Monoclinic Sr4Zn2SbP3 from first principles

This crystal was modelled from Sr2ZnSb2 (Ibam; itself a constructed crystal) by replacing 75% of the Sb by P in an ordered pattern.

How was it computed?
We optimised the atoms and lattice with plane-wave HSE06 in VASP, keeping the symmetry. For comparison we relaxed it with r2SCAN (VASP) and the machine-learned potential MACE-MPA-0.

Computing times, on virtual CPUs of a shared AMD EPYC server
Method | k-points | One run
HSE06 (VASP) | 3×3×3 | 26 min on 16 CPUs
r2SCAN (VASP) | 6×6×6 | 6.5 min on 16 CPUs
MACE-MPA-0 | n/a | under 1 s on 1 CPU
One run is the wall time to compute the 10-atom cell from scratch, at fixed geometry with those k-points, plus any analysis of its bands, orbitals and charges, which differs between methods. Semilocal runs correct the energies, forces and stresses of HSE06 (VASP) for a coarse k-mesh, and a single run's time leaves them out.

Spin-orbit coupling is left out of the properties listed below, though the crystal holds Sb. The formation energy's elemental references include orthorhombic P. The HSE06 k-mesh is coarse, which can put its gap about 0.05 eV off.

Where are the atoms?
Monoclinic, Cm (No. 8), with a = 14.177 Å, b = 6.347 Å, c = 6.665 Å, β = 116.3°
Zn 4b (0.0072, 0.263, 0.012)
Sr 2a (0.8581, 0, 0.152), 2a (0.1479, 0, 0.840), 2a (0.6262, 0, 0.453), 2a (0.3569, 0, 0.545)
P 2a (0.6126, 0, 0.900), 2a (0.3915, 0, 0.107), 2a (0.1096, 0, 0.312)
Sb 2a (0.8828, 0, 0.668)

What does the calculation predict?
Property | Method and value
Band gap (eV) | HSE06 gives 1.20, r2SCAN gives 0.85
Formation energy (eV/atom) | HSE06 gives −0.984, r2SCAN gives −1.061, MACE-MPA-0 gives −0.890
Volume per atom (Å³) | HSE06 gives 26.89, r2SCAN gives 26.86, MACE-MPA-0 gives 27.15
Bulk modulus (GPa) | MACE-MPA-0 gives 43

In HSE06 the gap is indirect; the valence edge is mainly P p and Sb p. PBEsol in the program VASP disagrees on the band gap, giving 0.48 eV.

What is known of its stability?
At 0 K, MACE-MPA-0 finds no imaginary vibration in a supercell of 80 atoms. Its HSE06 energy of mixing from Sr2ZnSb2 and Sr2ZnP2 in the Ibam structure is +25 meV/atom.